Relaxed structures from a DFT study of the Al vacancy at the threading screw (c-type) dislocation in AlN (P63mc)

They can include metastable forms and reference structures, such as a clean host or a free molecule. Learned potentials proposed many of the starting structures, and made any amorphous part.

The defect in the dipole's cell (Al335N336, charge +3), relaxed in r2SCAN:
671
Lattice="17.0646 -18.8737 2.4891 20.2065 18.8737 -2.4891 0 0 9.9566" pbc="T T T"
N 26.642 11.675 -1.403
N 17.356 11.699 -1.302
N 15.799 14.376 -1.263
N 20.448 11.699 -1.182
N 23.547 11.694 -1.219
N 18.887 14.413 -1.055
Al 14.226 9.899 -1.013
N 21.993 14.406 -1.02
Al 26.669 9.879 -0.86
Al 15.796 7.227 -0.82
Al 15.78 12.56 -0.791
Al 25.099 7.205 -0.74
Al 17.343 9.893 -0.75
Al 23.555 9.892 -0.678
Al 25.118 12.578 -0.659
N 20.419 17.106 -0.747
Al 17.341 4.504 -0.56
Al 18.892 7.194 -0.643
Al 21.997 7.193 -0.616
Al 20.448 9.889 -0.639
Al 18.895 12.583 -0.591
Al 22.005 12.584 -0.551
Al 20.441 4.498 -0.472
Al 23.543 4.501 -0.524
Al 17.329 15.255 -0.444
Al 20.447 15.272 -0.348
Al 21.987 1.804 -0.238
N 34.332 1.781 -0.178
N 4.907 4.518 -0.096
Al 1.798 0.882 0.122
Al 4.894 0.888 0.107
N 7.977 4.632 0.101
Al 14.123 -0.932 0.195
Al 26.667 -0.897 0.153
Al 35.96 0.867 0.196
N 31.098 1.692 0.238
N 9.331 2.086 0.178
N 32.803 4.45 0.247
Al 7.938 0.936 0.258
Al 32.843 0.811 0.4
N 9.6 7.237 0.401
Al 15.771 -3.591 0.489
Al 25.091 -3.562 0.496
Al 6.454 3.607 0.489
N 11.16 9.94 0.543
N 11.067 -4.514 0.607
N 11.158 4.523 0.588
N 29.772 -4.487 0.7
Al 11.062 1.503 0.675
N 29.711 4.47 0.716
Al 12.669 -3.538 0.825
Al 7.982 6.367 0.808
N 12.709 7.229 0.761
Al 26.639 -6.262 0.872
Al 28.155 -3.593 0.872
Al 9.448 3.784 0.884
N 28.188 7.176 0.896
N 14.255 9.933 0.889
N 12.873 1.967 1.036
Al 31.325 3.571 0.983
N 26.634 9.868 1.041
N 7.976 -4.492 1.068
Al 29.689 -1.281 1.073
N 26.602 4.525 1.142
N 14.281 4.564 1.095
N 15.814 7.226 1.082
N 17.354 9.921 1.15
N 15.791 12.647 1.105
Al 11.133 -6.294 1.188
N 31.341 -1.872 1.15
N 9.56 -1.738 1.233
N 28.072 1.915 1.224
Al 11.117 6.319 1.167
N 25.075 7.194 1.16
N 23.537 9.897 1.224
N 25.088 12.593 1.244
Al 9.575 -9.001 1.335
Al 29.728 -6.286 1.284
N 17.346 4.478 1.341
Al 29.78 6.288 1.302
N 18.898 7.191 1.258
N 21.992 7.185 1.285
Al 12.67 9.016 1.321
N 20.445 9.901 1.262
N 18.895 12.618 1.308
N 21.991 12.605 1.349
N 4.894 -4.477 1.365
N 20.443 4.473 1.431
N 23.54 4.474 1.377
N 17.325 15.32 1.447
Al 9.566 -3.62 1.521
N 6.42 -1.774 1.543
Al 29.729 1.289 1.453
Al 28.223 8.981 1.482
Al 14.218 11.709 1.492
Al 8.018 -6.303 1.564
Al 31.278 -3.656 1.645
N 15.774 1.748 1.573
N 25.086 1.771 1.565
Al 12.703 3.687 1.557
Al 28.178 3.736 1.642
Al 14.233 6.352 1.576
Al 15.782 9.016 1.632
N 20.431 15.306 1.55
N 3.333 -1.768 1.695
N 34.332 -1.759 1.725
N 18.887 1.766 1.66
N 21.996 1.768 1.664
Al 26.645 6.334 1.662
Al 25.099 8.992 1.732
Al 26.652 11.651 1.68
Al 17.329 6.299 1.815
Al 18.887 8.994 1.811
Al 21.995 8.991 1.845
Al 17.332 11.701 1.774
Al 15.738 14.418 1.791
Al 6.467 -3.609 1.931
Al 15.769 3.606 1.91
Al 20.437 6.293 1.914
Al 23.544 6.297 1.865
Al 20.443 11.688 1.894
Al 23.552 11.686 1.86
N 17.314 -0.936 1.982
N 20.446 -0.928 1.964
N 23.562 -0.926 1.982
N 26.624 -0.946 2.023
N 1.78 0.922 2.024
N 4.89 0.933 2.014
Al 25.091 3.614 1.962
Al 18.878 14.382 2.024
Al 3.355 -3.6 2.1
N 14.102 -0.981 2.115
N 7.94 0.947 2.123
N 35.93 0.91 2.09
Al 18.879 3.598 2.069
Al 21.986 3.599 2.083
Al 21.997 14.38 2.057
N 18.882 -3.617 2.249
Al 7.875 -0.88 2.235
Al 10.662 -0.708 2.216
Al 14.139 0.942 2.181
Al 26.596 0.904 2.206
N 22.008 -3.607 2.257
Al 17.317 0.905 2.327
Al 23.531 0.911 2.337
N 32.777 0.858 2.292
Al 20.419 17.067 2.321
N 18.852 -14.382 2.356
N 20.438 -6.293 2.432
N 15.757 -3.629 2.385
N 25.123 -3.588 2.397
Al 32.734 -1.023 2.445
Al 1.788 -0.912 2.411
Al 4.887 -0.908 2.355
Al 35.931 -0.927 2.441
Al 20.431 0.905 2.355
N 10.973 1.009 2.442
N 6.469 3.632 2.396
N 15.722 -14.401 2.467
N 17.3 -11.704 2.533
N 20.42 -11.676 2.494
N 18.87 -8.996 2.524
N 17.318 -6.313 2.491
N 23.564 -6.276 2.522
N 29.354 -0.294 2.49
N 23.526 -11.62 2.607
N 15.754 -9.026 2.642
N 21.987 -8.963 2.55
N 14.177 -11.718 2.717
N 25.117 -8.943 2.73
N 14.206 -6.355 2.695
N 12.638 -3.691 2.732
Al 15.746 -1.776 2.721
Al 18.877 -1.787 2.651
Al 21.993 -1.78 2.657
Al 25.091 -1.758 2.74
Al 3.347 1.784 2.698
N 9.552 3.712 2.744
N 8.028 6.348 2.708
N 26.688 -6.224 2.773
N 28.239 -3.443 2.753
Al 6.431 1.794 2.786
Al 17.315 -15.302 2.912
Al 20.42 -15.29 2.874
N 12.638 -9.015 2.901
Al 20.438 -4.477 2.899
Al 34.401 1.731 2.863
N 31.267 3.508 2.881
Al 18.875 -12.598 3.049
N 11.078 -11.709 3.028
Al 17.331 -4.488 2.96
Al 23.548 -4.465 2.978
Al 4.906 4.496 2.978
Al 14.211 -15.319 3.097
Al 21.975 -12.573 3.086
Al 20.431 -9.881 3.11
Al 18.884 -7.188 3.068
Al 21.988 -7.164 3.089
N 11.084 -6.316 3.09
Al 28.089 -1.623 3.107
Al 9.489 1.864 3.052
N 11.16 6.298 3.068
Al 15.769 -12.612 3.162
Al 17.331 -9.908 3.154
Al 23.528 -9.842 3.218
N 9.536 -9.007 3.234
Al 15.788 -7.221 3.196
N 29.775 -6.209 3.184
Al 14.243 -4.549 3.176
Al 26.654 -4.414 3.226
Al 7.976 4.539 3.23
N 29.743 6.245 3.203
N 12.712 8.999 3.222
Al 14.223 -9.915 3.341
Al 25.1 -7.144 3.261
Al 12.723 -1.965 3.314
N 29.708 0.88 3.34
Al 32.874 4.448 3.327
Al 12.666 -12.616 3.418
N 9.422 -3.728 3.391
Al 31.425 1.737 3.401
N 28.195 8.96 3.383
N 14.266 11.704 3.388
Al 26.638 -9.85 3.471
Al 12.679 -7.214 3.486
N 7.957 -6.338 3.466
N 12.672 3.535 3.455
N 28.171 3.607 3.514
N 14.249 6.287 3.471
Al 9.567 7.214 3.47
N 15.806 8.994 3.53
Al 11.124 -9.907 3.642
Al 28.188 -7.149 3.586
N 31.277 -3.415 3.558
N 26.634 6.279 3.56
N 25.087 8.975 3.633
Al 11.128 9.912 3.622
N 26.634 11.658 3.581
Al 11.1 -4.521 3.673
Al 11.075 4.51 3.685
N 17.348 6.275 3.714
N 18.901 8.985 3.711
N 21.996 8.981 3.747
N 17.357 11.701 3.671
N 15.811 14.425 3.687
Al 9.568 -7.215 3.85
Al 29.715 -4.439 3.761
N 6.422 -3.578 3.841
N 10.962 -1.374 3.805
N 15.789 3.566 3.802
Al 29.796 4.487 3.818
N 20.447 6.272 3.814
N 23.543 6.265 3.766
Al 12.662 7.203 3.85
N 20.448 11.697 3.796
N 23.546 11.694 3.761
N 25.102 3.558 3.86
N 18.892 14.41 3.926
N 3.328 -3.572 4
N 18.893 3.571 3.968
N 21.998 3.567 3.982
Al 28.226 7.184 3.975
Al 14.226 9.895 3.968
N 21.998 14.406 3.959
N 7.895 -0.866 4.082
N 26.667 0.847 4.08
N 14.134 0.866 4.096
Al 14.199 4.493 4.149
Al 26.664 9.868 4.124
Al 7.966 -4.596 4.184
Al 9.283 -2.054 4.214
N 17.321 0.873 4.221
N 23.57 0.876 4.235
Al 28.169 1.881 4.212
Al 26.648 4.529 4.245
Al 15.775 7.196 4.158
Al 25.1 7.197 4.243
Al 17.337 9.888 4.225
Al 15.79 12.578 4.165
N 20.44 17.109 4.223
N 1.761 -0.881 4.311
N 4.864 -0.876 4.256
N 35.886 -0.887 4.334
N 20.45 0.877 4.253
Al 12.471 1.769 4.254
Al 18.884 7.189 4.334
Al 20.445 9.887 4.339
Al 23.554 9.89 4.302
Al 25.118 12.579 4.32
Al 4.898 -4.502 4.443
N 32.603 -0.939 4.378
Al 17.315 4.493 4.416
Al 21.995 7.19 4.363
Al 18.897 12.581 4.388
Al 22.006 12.584 4.428
Al 20.436 4.494 4.507
Al 23.55 4.493 4.455
Al 17.349 15.271 4.534
N 15.818 -1.833 4.617
N 18.918 -1.813 4.552
N 22.057 -1.801 4.56
N 3.354 1.808 4.599
Al 15.714 1.8 4.593
Al 25.126 1.8 4.649
Al 20.457 15.274 4.626
Al 6.425 -1.806 4.679
N 25.257 -1.774 4.654
Al 30.936 -1.831 4.686
N 6.501 1.816 4.688
Al 18.872 1.802 4.728
Al 21.999 1.802 4.741
N 17.296 -15.277 4.813
N 20.418 -15.26 4.776
N 20.469 -4.491 4.801
Al 3.334 -1.806 4.778
Al 34.319 -1.822 4.764
N 34.34 1.768 4.761
N 17.343 -4.517 4.861
N 23.615 -4.468 4.88
N 28.628 -1.656 4.938
N 9.681 1.871 4.909
N 4.926 4.507 4.882
N 14.169 -15.308 4.991
N 18.871 -12.584 4.951
N 21.99 -12.556 4.988
N 20.443 -9.877 5.012
N 18.894 -7.198 4.97
N 22.02 -7.167 4.991
Al 20.467 -0.888 5.04
N 15.745 -12.606 5.063
N 17.325 -9.913 5.056
N 23.562 -9.843 5.12
N 15.787 -7.251 5.098
N 14.271 -4.63 5.073
N 26.788 -4.418 5.128
N 12.918 -2.085 5.147
Al 17.36 -0.889 5.053
Al 23.607 -0.878 5.063
Al 1.801 0.883 5.101
Al 4.924 0.885 5.096
N 8.05 4.533 5.121
Al 17.305 -17.102 5.224
N 14.198 -9.925 5.244
N 25.155 -7.144 5.163
Al 14.314 -0.937 5.22
Al 26.815 -0.858 5.2
Al 8.119 0.932 5.189
Al 35.953 0.867 5.17
N 32.8 4.452 5.23
N 12.629 -12.631 5.318
Al 18.9 -3.584 5.327
Al 22.016 -3.573 5.335
N 31.241 1.787 5.255
Al 18.868 -14.398 5.433
N 26.679 -9.856 5.37
N 12.648 -7.231 5.389
Al 32.859 0.858 5.403
N 9.611 7.22 5.369
Al 15.76 -14.417 5.541
N 11.089 -9.925 5.543
N 28.254 -7.156 5.483
Al 20.444 -6.274 5.509
Al 15.798 -3.606 5.451
Al 25.145 -3.554 5.477
Al 6.474 3.59 5.482
N 11.161 9.917 5.52
Al 17.325 -11.71 5.61
Al 20.426 -11.683 5.571
Al 18.883 -8.99 5.6
Al 21.984 -8.962 5.63
Al 17.341 -6.298 5.564
Al 23.556 -6.258 5.602
N 11.088 -4.517 5.572
N 11.177 4.516 5.579
Al 23.519 -11.648 5.692
Al 15.788 -9.026 5.723
N 29.858 -4.446 5.666
Al 11.188 -1.502 5.654
N 29.743 4.474 5.709
N 12.706 7.211 5.747
Al 14.219 -11.718 5.796
Al 25.096 -8.951 5.806
N 9.537 -7.22 5.751
Al 14.268 -6.363 5.788
Al 9.576 3.541 5.805
Al 8.019 6.311 5.779
Al 26.671 -6.236 5.853
Al 12.802 -3.781 5.858
Al 28.275 -3.491 5.876
N 28.197 7.177 5.874
N 14.26 9.907 5.867
Al 12.677 -9.015 5.98
N 9.373 -1.963 6.026
Al 29.802 0.815 5.992
Al 31.326 3.546 6.011
N 14.269 4.494 6.032
N 26.648 9.884 6.023
Al 11.125 -11.706 6.11
N 7.963 -4.559 6.089
N 28.248 1.774 6.103
N 26.657 4.475 6.138
N 15.81 7.2 6.054
N 25.095 7.181 6.141
N 17.362 9.895 6.124
N 15.828 12.585 6.065
Al 11.131 -6.312 6.154
N 12.685 1.741 6.195
Al 11.113 6.296 6.157
N 18.904 7.183 6.235
N 20.453 9.894 6.241
N 23.548 9.894 6.202
N 25.102 12.601 6.219
Al 9.576 -9.006 6.313
Al 29.749 -6.266 6.263
N 4.894 -4.473 6.343
N 17.349 4.478 6.319
Al 29.781 6.28 6.287
N 22.002 7.179 6.264
Al 12.672 8.999 6.3
N 18.907 12.605 6.288
N 22.002 12.603 6.327
N 20.455 4.469 6.409
N 23.563 4.46 6.357
N 17.355 15.309 6.435
Al 9.544 -3.682 6.546
N 15.824 1.774 6.498
Al 12.679 3.622 6.486
Al 28.243 3.595 6.55
Al 14.228 6.304 6.53
Al 28.229 8.984 6.461
Al 14.234 11.679 6.463
N 20.454 15.303 6.525
Al 8.012 -6.346 6.567
N 6.47 -1.746 6.576
N 25.17 1.738 6.552
N 18.91 1.767 6.63
N 22.028 1.761 6.642
Al 26.67 6.302 6.632
Al 15.784 8.993 6.605
Al 31.316 -3.653 6.706
N 3.351 -1.765 6.679
N 34.403 -1.758 6.656
N 31.244 -1.634 6.655
Al 25.113 8.991 6.708
Al 26.677 11.681 6.657
Al 17.333 6.296 6.793
Al 23.557 6.289 6.84
Al 18.896 8.983 6.789
Al 22.005 8.987 6.823
Al 17.352 11.667 6.753
Al 23.567 11.687 6.836
Al 15.823 14.306 6.798
Al 6.474 -3.604 6.91
N 20.481 -0.929 6.942
Al 15.777 3.609 6.888
Al 25.122 3.592 6.929
Al 20.445 6.289 6.891
Al 20.456 11.682 6.872
N 17.363 -0.936 6.959
N 23.631 -0.936 6.959
N 1.799 0.924 7.002
N 4.931 0.935 6.992
Al 18.888 3.598 7.042
Al 18.907 14.371 7.001
Al 22.017 14.377 7.034
N 17.279 -17.08 7.124
Al 3.362 -3.598 7.081
N 26.855 -0.969 7.07
N 14.314 -0.946 7.085
N 35.949 0.923 7.072
N 8.143 0.981 7.11
Al 22.001 3.594 7.059
N 18.9 -3.619 7.228
N 22.027 -3.609 7.234
Al 8.108 -0.941 7.177
Al 11.574 0.722 7.179
Al 14.365 0.882 7.193
Al 26.734 0.914 7.183
N 18.857 -14.386 7.334
Al 4.926 -0.905 7.337
Al 17.357 0.906 7.299
Al 20.454 0.905 7.329
Al 23.573 0.903 7.306
N 32.884 0.957 7.256
Al 20.469 17.061 7.308
N 15.72 -14.406 7.442
N 20.446 -6.297 7.41
N 15.781 -3.632 7.357
N 25.162 -3.602 7.367
N 11.284 -0.996 7.41
Al 1.809 -0.909 7.389
Al 32.965 -0.867 7.386
Al 35.981 -0.916 7.419
N 6.489 3.628 7.379
N 17.302 -11.707 7.512
N 20.428 -11.682 7.473
N 18.874 -9 7.502
N 21.994 -8.974 7.53
N 17.326 -6.318 7.467
N 23.571 -6.28 7.501
N 23.547 -11.653 7.59
N 15.756 -9.026 7.624
Al 18.908 -1.788 7.633
Al 22.027 -1.782 7.633
N 14.176 -11.717 7.698
N 25.119 -8.957 7.706
N 14.222 -6.345 7.689
N 26.692 -6.254 7.749
N 12.697 -3.708 7.718
Al 15.821 -1.794 7.742
Al 25.174 -1.771 7.706
N 30.01 0.26 7.73
Al 3.371 1.785 7.671
Al 6.5 1.776 7.72
N 9.606 3.694 7.712
N 8.04 6.356 7.671
N 28.295 -3.562 7.766
N 30.294 -1.203 7.808
Al 17.316 -15.304 7.89
Al 20.43 -15.292 7.852
N 12.639 -9.011 7.879
Al 17.345 -4.496 7.935
Al 20.451 -4.48 7.877
Al 34.438 1.775 7.875
N 31.246 3.451 7.906
Al 18.878 -12.6 8.028
N 11.079 -11.705 8.009
Al 18.89 -7.191 8.046
Al 23.566 -4.465 7.953
Al 12.76 -1.858 8.019
Al 28.414 -1.735 8.019
Al 4.917 4.489 7.959
Al 14.206 -15.322 8.073
Al 15.768 -12.613 8.14
Al 21.983 -12.583 8.067
Al 17.333 -9.91 8.134
Al 20.435 -9.886 8.089
Al 21.994 -7.17 8.067
N 11.089 -6.293 8.056
N 11.162 6.319 8.058
Al 23.537 -9.863 8.195
N 9.54 -8.994 8.214
Al 15.796 -7.221 8.184
Al 25.101 -7.158 8.236
N 29.787 -6.265 8.161
Al 14.272 -4.535 8.203
Al 26.677 -4.446 8.198
Al 31.315 1.598 8.249
Al 8.003 4.551 8.159
N 29.736 6.228 8.188
N 12.71 9.009 8.2
Al 14.223 -9.915 8.322
Al 9.518 1.968 8.299
Al 32.86 4.422 8.305
Al 12.663 -12.621 8.399
Al 26.638 -9.87 8.447
N 9.575 -3.529 8.445
N 12.82 3.731 8.357
N 14.287 6.341 8.432
N 28.196 8.961 8.361
N 14.258 11.702 8.364
Al 12.682 -7.208 8.459
N 7.997 -6.283 8.462
N 28.158 3.538 8.461
N 26.637 6.281 8.53
Al 9.567 7.217 8.454
N 15.814 9.011 8.506
Al 11.125 -9.904 8.623
Al 28.189 -7.176 8.561
N 31.384 -3.664 8.554
Al 11.144 4.523 8.643
N 25.091 8.981 8.607
Al 11.121 9.909 8.598
Al 11.174 -4.504 8.669
N 17.358 6.285 8.696
N 23.546 6.268 8.741
N 18.905 8.987 8.691
N 21.999 8.983 8.724
Al 9.586 -7.198 8.84
Al 29.739 -4.519 8.769
N 6.455 -3.564 8.801
N 11.278 1.379 8.777
N 15.817 3.579 8.798
N 25.093 3.555 8.833
Al 29.779 4.454 8.772
N 20.452 6.275 8.792
Al 12.677 7.218 8.816
N 18.906 3.572 8.943
N 3.351 -3.572 8.98
N 14.341 0.867 9.041
N 21.999 3.567 8.958
Al 28.226 7.184 8.952
Al 8.048 -4.49 9.141
N 8.114 -0.865 9.093
N 26.616 0.837 9.08
Al 14.277 4.598 9.146
Al 31.492 -1.961 9.244
N 4.925 -0.874 9.231
N 32.935 -0.856 9.239
N 17.367 0.873 9.2
N 20.452 0.874 9.228
N 23.541 0.866 9.202
Al 12.957 2.057 9.179
Al 26.626 4.547 9.204
Al 9.777 -1.769 9.252
N 1.799 -0.882 9.289
N 35.965 -0.888 9.32
Al 4.931 -4.493 9.418
Al 27.955 1.981 9.378
N 18.884 -1.814 9.535
N 22.017 -1.808 9.533
Al 6.534 -1.8 9.594
N 15.739 -1.818 9.645
N 25.152 -1.806 9.594
N 3.337 1.812 9.572
N 6.432 1.833 9.618
Al 15.813 1.806 9.632
Al 25.061 1.81 9.628
Al 3.379 -1.805 9.749
Al 18.895 1.805 9.714
N 17.303 -15.27 9.79
N 20.428 -15.259 9.752
N 17.316 -4.51 9.84
N 20.448 -4.494 9.779
Al 34.434 -1.824 9.778
N 18.871 -12.58 9.929
N 18.882 -7.195 9.949
N 23.58 -4.481 9.854
N 12.556 -1.871 9.877
N 28.349 -1.772 9.93
N 14.185 -15.284 9.972
N 15.747 -12.597 10.04
N 21.993 -12.562 9.968
N 17.318 -9.902 10.035
N 20.438 -9.878 9.991
N 22.007 -7.172 9.968
Al 17.319 -0.887 10.042
Al 20.44 -0.89 10.018
Al 23.556 -0.887 10.034
N 23.556 -9.849 10.095
N 15.762 -7.223 10.082
N 25.132 -7.162 10.139
N 14.192 -4.533 10.095
N 26.697 -4.471 10.101
Al 17.323 -17.095 10.201
N 14.191 -9.924 10.223
N 12.62 -12.646 10.3
N 26.673 -9.859 10.349
Al 18.88 -3.585 10.305
Al 21.992 -3.577 10.312
Al 18.876 -14.395 10.41
N 12.633 -7.223 10.359
Al 15.768 -14.403 10.52
Al 20.427 -11.684 10.549
N 11.086 -9.928 10.523
N 28.231 -7.169 10.461
Al 17.328 -6.291 10.546
Al 20.433 -6.275 10.487
Al 17.324 -11.702 10.588
Al 18.878 -8.988 10.579
Al 21.98 -8.965 10.606
Al 23.541 -6.264 10.577
Al 23.523 -11.651 10.662
Al 15.775 -9.011 10.7
N 9.541 -7.211 10.738
Al 14.212 -11.721 10.772
Al 25.087 -8.958 10.783
Al 14.227 -6.31 10.76
Al 12.672 -9.007 10.957
Al 11.12 -11.714 11.086
N 17.278 -17.074 12.102
